Relaxed structures: Pm-3n Nb3Te(110) on Fm-3m Au(111)

2 cells of Nb3Te(110) on 11 of Au(111), with [1-10] along [2-31]; the film is strained by +4.9% and −1.7% in the plane and −1.0% along its normal. The learned potential PET-MAD placed the film on the substrate, for up to three pairs of terminations. DFT then relaxed up to 6 Å on each side of the interface, with the rest of the substrate held and the rest of the film rigid, and the same atoms of each slab alone.

The interface (55 Au, 48 Nb and 16 Te atoms), relaxed in r2SCAN+rVV10:
119
Lattice="-1.4537 7.5535 0 -10.1757 -2.5178 0 0 0 38.4" pbc="T T F"
Au -10.174 -0.842 6.581
Au -7.267 -0.842 6.581
Au -4.36 -0.842 6.581
Au -8.721 1.676 6.581
Au -5.813 1.676 6.581
Au -2.906 1.676 6.581
Au -10.174 4.194 6.581
Au -7.267 4.194 6.581
Au -4.36 4.194 6.581
Au -1.452 4.194 6.581
Au -2.906 6.712 6.581
Au -8.722 -0.004 9.009
Au -5.814 -0.004 9.009
Au -2.907 -0.004 9.009
Au -10.176 2.514 9.009
Au -7.268 2.514 9.009
Au -4.361 2.514 9.009
Au -1.454 2.514 9.009
Au -8.722 5.032 9.009
Au -5.814 5.032 9.009
Au -2.907 5.032 9.009
Au -1.454 7.549 9.009
Au -8.722 -1.679 11.38
Au -10.176 0.839 11.38
Au -7.268 0.839 11.38
Au -4.361 0.839 11.38
Au -1.454 0.839 11.38
Au -8.722 3.357 11.38
Au -5.815 3.357 11.38
Au -2.907 3.357 11.38
Au -7.268 5.875 11.38
Au -4.361 5.875 11.38
Au -1.454 5.875 11.38
Au -10.132 4.147 13.632
Au -2.926 6.644 13.567
Au -4.475 -0.843 13.673
Au -7.284 -0.674 13.697
Au -10.17 -0.764 13.774
Au -5.77 1.731 13.826
Au -7.172 4.208 13.805
Au -1.446 4.174 13.753
Au -8.697 1.748 13.871
Au -2.89 1.669 13.893
Au -4.33 4.21 14.21
Au -8.846 5.254 15.823
Au -1.509 7.36 15.778
Au -4.377 6.824 15.852
Au -9.609 0.579 16.274
Au -4.477 1.862 16.315
Au -7.299 2.644 16.256
Au -2.285 3.909 16.346
Au -6.737 0.019 17.162
Au -5.091 4.511 17.171
Au -1.696 1.34 17.311
Au -10.106 3.158 17.263
Nb -9.075 -1.458 18.05
Nb -2.689 5.993 18.061
Nb -4.094 -0.12 18.192
Nb -7.73 4.618 18.183
Nb -5.912 2.257 18.903
Nb -0.818 3.512 18.942
Nb -8.443 1.603 18.952
Nb -3.377 2.911 18.978
Nb -6.595 -0.983 19.869
Nb -1.551 0.271 19.892
Nb -10.27 4.23 19.874
Nb -5.216 5.485 19.872
Te -9.361 -0.57 20.778
Te -4.285 0.732 20.848
Te -7.534 3.775 20.843
Te -2.452 5.077 20.783
Nb -7.028 0.974 21.666
Nb -9.902 2.247 21.657
Nb -1.909 2.26 21.662
Nb -4.79 3.533 21.67
Nb -9.177 5.407 22.641
Nb -6.635 6.03 22.63
Nb -4.091 6.653 22.644
Nb -1.544 7.29 22.618
Nb -9.557 0.373 23.547
Nb -4.469 1.632 23.547
Nb -7.345 2.876 23.545
Nb -2.257 4.135 23.545
Te -6.816 0.052 24.457
Te -1.728 1.311 24.457
Te -10.086 3.198 24.458
Te -4.998 4.457 24.458
Nb -9.162 -1.531 25.37
Nb -4.075 -0.272 25.37
Nb -7.74 4.779 25.369
Nb -2.652 6.038 25.369
Nb -8.452 1.624 26.314
Nb -5.907 2.254 26.28
Nb -3.364 2.883 26.314
Nb -0.82 3.513 26.28
Nb -6.618 -0.907 27.24
Nb -1.53 0.352 27.24
Nb -10.284 4.157 27.239
Nb -5.196 5.416 27.239
Te -9.361 -0.576 28.116
Te -4.273 0.683 28.116
Te -7.542 3.83 28.114
Te -2.454 5.089 28.114
Nb -7.021 1.059 29.058
Nb -9.883 2.195 29.063
Nb -1.933 2.318 29.058
Nb -4.795 3.454 29.063
Nb -9.175 5.405 29.924
Nb -6.635 6.033 29.891
Nb -4.087 6.664 29.924
Nb -1.547 7.292 29.891
Nb -9.569 0.297 30.83
Nb -4.481 1.556 30.83
Nb -7.34 2.959 30.829
Nb -2.252 4.218 30.829
Te -6.823 0.06 31.782
Te -1.735 1.319 31.782
Te -10.086 3.195 31.786
Te -4.998 4.454 31.786

The strained slab of Pm-3n Nb3Te(110) alone (48 Nb and 16 Te atoms), relaxed in r2SCAN+rVV10:
64
Lattice="-1.4537 7.5535 0 -10.1757 -2.5178 0 0 0 26.88" pbc="T T F"
Nb -9.232 -1.278 6.64
Nb -4.144 -0.02 6.64
Nb -7.683 4.541 6.639
Nb -2.595 5.8 6.639
Nb -8.451 1.633 7.52
Nb -5.908 2.263 7.53
Nb -3.363 2.891 7.52
Nb -0.821 3.522 7.53
Nb -6.621 -0.975 8.122
Nb -1.533 0.284 8.122
Nb -10.287 4.241 8.123
Nb -5.199 5.5 8.123
Te -9.355 -0.575 9.307
Te -4.267 0.684 9.307
Te -7.553 3.842 9.306
Te -2.465 5.101 9.306
Nb -7.007 0.987 10.096
Nb -1.919 2.246 10.096
Nb -9.9 2.279 10.096
Nb -4.812 3.538 10.096
Nb -9.181 5.41 11.085
Nb -6.636 6.038 11.056
Nb -4.093 6.669 11.085
Nb -1.548 7.297 11.056
Nb -9.558 0.382 11.998
Nb -4.471 1.641 11.998
Nb -7.347 2.884 11.997
Nb -2.259 4.143 11.997
Te -6.818 0.06 12.909
Te -1.73 1.319 12.909
Te -10.088 3.207 12.91
Te -5 4.466 12.91
Nb -9.164 -1.522 13.821
Nb -4.076 -0.263 13.821
Nb -7.742 4.788 13.82
Nb -2.654 6.046 13.82
Nb -5.909 2.263 14.732
Nb -0.821 3.522 14.732
Nb -8.453 1.632 14.765
Nb -3.365 2.891 14.765
Nb -6.62 -0.899 15.691
Nb -1.532 0.36 15.691
Nb -10.286 4.165 15.69
Nb -5.198 5.424 15.69
Te -9.362 -0.567 16.568
Te -4.275 0.692 16.568
Te -7.544 3.839 16.566
Te -2.456 5.098 16.566
Nb -7.022 1.067 17.509
Nb -9.885 2.204 17.515
Nb -1.935 2.326 17.509
Nb -4.797 3.463 17.515
Nb -6.636 6.042 18.342
Nb -1.548 7.301 18.342
Nb -9.177 5.413 18.376
Nb -4.089 6.672 18.376
Nb -9.571 0.306 19.282
Nb -4.483 1.565 19.282
Nb -7.341 2.968 19.28
Nb -2.253 4.227 19.28
Te -6.825 0.068 20.234
Te -1.737 1.327 20.234
Te -10.088 3.203 20.237
Te -5 4.462 20.237
